Relaxed crystal structures

SbBrCl3 (P1), relaxed in optB86b-vdW:
{"group": "P1", "cell": {"a": 6.784, "b": 7.466, "c": 6.869, "alpha": 88.08, "beta": 64.64, "gamma": 78.97}, "sites": [["Sb", "1a", 0, 0, 0], ["Sb", "1a", 0.0147, 0.5386, 0.7199], ["Br", "1a", 0.3174, 0.3871, 0.3658], ["Br", "1a", 0.6598, 0.8494, 0.1061], ["Cl", "1a", 0.1535, 0.8555, 0.6134], ["Cl", "1a", 0.2011, 0.7332, 0.0815], ["Cl", "1a", 0.3089, 0.1501, 0.8533], ["Cl", "1a", 0.7406, 0.6265, 0.589], ["Cl", "1a", 0.7901, 0.2456, 0.8623], ["Cl", "1a", 0.8601, 0.1539, 0.339]]}

SbCl4F (I4/m), relaxed in optB86b-vdW:
{"group": "I4/m", "cell": {"a": 8.498, "c": 4.221}, "sites": [["Sb", "2a", 0, 0, 0], ["F", "2b", 0, 0, 0.5], ["Cl", "8h", 0.2679, 0.0679, 0]]}

AgSbF8 (P-1), relaxed in optB86b-vdW:
{"group": "P-1", "cell": {"a": 4.82, "b": 5.613, "c": 7.501, "alpha": 112.68, "beta": 56.56, "gamma": 83.9}, "sites": [["Ag", "1a", 0, 0, 0], ["Sb", "1b", 0, 0, 0.5], ["F", "2i", 0.0821, 0.8289, 0.1774], ["F", "2i", 0.1138, 0.2955, 0.1334], ["F", "2i", 0.3459, 0.1581, 0.3836], ["F", "2i", 0.3769, 0.665, 0.3552]]}

SbICl6 (C2/m), relaxed in optB86b-vdW:
{"group": "C2/m", "cell": {"a": 8.221, "b": 10.36, "c": 5.874, "beta": 87.92}, "sites": [["I", "2a", 0, 0, 0], ["Sb", "2b", 0.5, 0, 0], ["Cl", "4i", 0.2443, 0, 0.2613], ["Cl", "8j", 0.6132, 0.1625, 0.2318]]}

SbBrCl6 (C2/m), relaxed in optB86b-vdW:
{"group": "C2/m", "cell": {"a": 7.842, "b": 10.233, "c": 5.883, "beta": 88.77}, "sites": [["Br", "2a", 0, 0, 0], ["Sb", "2b", 0.5, 0, 0], ["Cl", "4i", 0.2332, 0, 0.2589], ["Cl", "8j", 0.6186, 0.1642, 0.2332]]}

SbBr3Cl4 (C2/m), relaxed in optB86b-vdW:
{"group": "C2/m", "cell": {"a": 8.037, "b": 10.3, "c": 5.915, "beta": 84.57}, "sites": [["Br", "2a", 0, 0, 0], ["Sb", "2b", 0.5, 0, 0], ["Br", "4i", 0.2159, 0, 0.2896], ["Cl", "8j", 0.6115, 0.164, 0.2259]]}

SbI3F6 (C2), relaxed in optB86b-vdW:
{"group": "C2", "cell": {"a": 4.854, "b": 10.415, "c": 11.505, "beta": 119.81}, "sites": [["Sb", "2a", 0, 0, 0], ["I", "2b", 0, 0.3415, 0.5], ["I", "4c", 0.0036, 0.171, 0.3189], ["F", "4c", 0.0039, -0.0017, 0.1732], ["F", "4c", 0.3155, 0.1301, 0.0691], ["F", "4c", 0.3233, 0.8738, 0.0715]]}

SbI2Cl7 (P-1), relaxed in optB86b-vdW:
{"group": "P-1", "cell": {"a": 5.996, "b": 6.415, "c": 24.523, "alpha": 45.91, "beta": 84.9, "gamma": 74.18}, "sites": [["Sb", "1a", 0, 0, 0], ["Sb", "1f", 0.5, 0, 0.5], ["I", "2i", -0.0823, -0.0655, 0.1875], ["I", "2i", -0.3251, 0.1179, 0.3162], ["Cl", "2i", 0.2208, 1.2123, 0.0159], ["Cl", "2i", 0.3175, 1.1757, 0.3781], ["Cl", "2i", 1.0398, 0.0325, 0.2638], ["Cl", "2i", 0.2225, 0.1636, 0.8879], ["Cl", "2i", 0.2267, 0.4271, 0.4688], ["Cl", "2i", 0.299, 0.5221, 0.0863], ["Cl", "2i", 0.2419, 0.6992, 0.5722]]}

SbBr3Cl6 (P-1), relaxed in optB86b-vdW:
{"group": "P-1", "cell": {"a": 5.99, "b": 6.302, "c": 23.644, "alpha": 45.77, "beta": 85.63, "gamma": 77.36}, "sites": [["Sb", "1a", 0, 0, 0], ["Sb", "1f", 0.5, 0, 0.5], ["Br", "2i", 0.8864, 0.9355, 0.1891], ["Br", "2i", 0.6493, 0.1222, 0.3146], ["Br", "2i", 0.0045, 0.0213, 0.2691], ["Cl", "2i", 0.2153, 0.2255, 0.0173], ["Cl", "2i", 0.3083, 0.1966, 0.3735], ["Cl", "2i", 0.2386, 0.1624, 0.8878], ["Cl", "2i", 0.2518, 0.4138, 0.4748], ["Cl", "2i", 0.2823, 0.529, 0.0912], ["Cl", "2i", 0.2315, 0.693, 0.5755]]}

SbI5Cl4 (P1), relaxed in optB86b-vdW:
{"group": "P1", "cell": {"a": 10.24, "b": 4.246, "c": 18.25, "alpha": 81.61, "beta": 30.8, "gamma": 69.49}, "sites": [["Sb", "1a", 0.0128, 0.9936, 0], ["Cl", "1a", 0.2472, 0.2798, 0.8081], ["Cl", "1a", 0.6567, 0.5215, 0.2129], ["Cl", "1a", 0.3746, 1.0066, -0.0678], ["Cl", "1a", 0.6416, 0.147, 1.067], ["I", "1a", 1.0848, 0.2343, 0.1908], ["I", "1a", -0.1048, 1.2004, 0.815], ["I", "1a", 0.7207, 0.565, 0.4752], ["I", "1a", 0.212, 1.2915, 0.5442], ["I", "1a", -0.038, 1.3813, 0.5132]]}

SbBr4Cl5 (P-1), relaxed in optB86b-vdW:
{"group": "P-1", "cell": {"a": 6.177, "b": 6.426, "c": 24.036, "alpha": 44.82, "beta": 82.89, "gamma": 74.57}, "sites": [["Sb", "1a", 0, 0, 0], ["Sb", "1f", 0.5, 0, 0.5], ["Br", "2i", 0.8934, 0.9239, 0.1918], ["Br", "2i", 0.6579, 0.1129, 0.3164], ["Br", "2i", 0.0067, 0.0073, 0.2694], ["Br", "2i", 0.2374, 0.2157, 0.0171], ["Cl", "2i", 0.3205, 0.1943, 0.3758], ["Cl", "2i", 0.2267, 0.1658, 0.8835], ["Cl", "2i", 0.2497, 0.4211, 0.4726], ["Cl", "2i", 0.2765, 0.511, 0.0894], ["Cl", "2i", 0.2354, 0.7021, 0.5762]]}
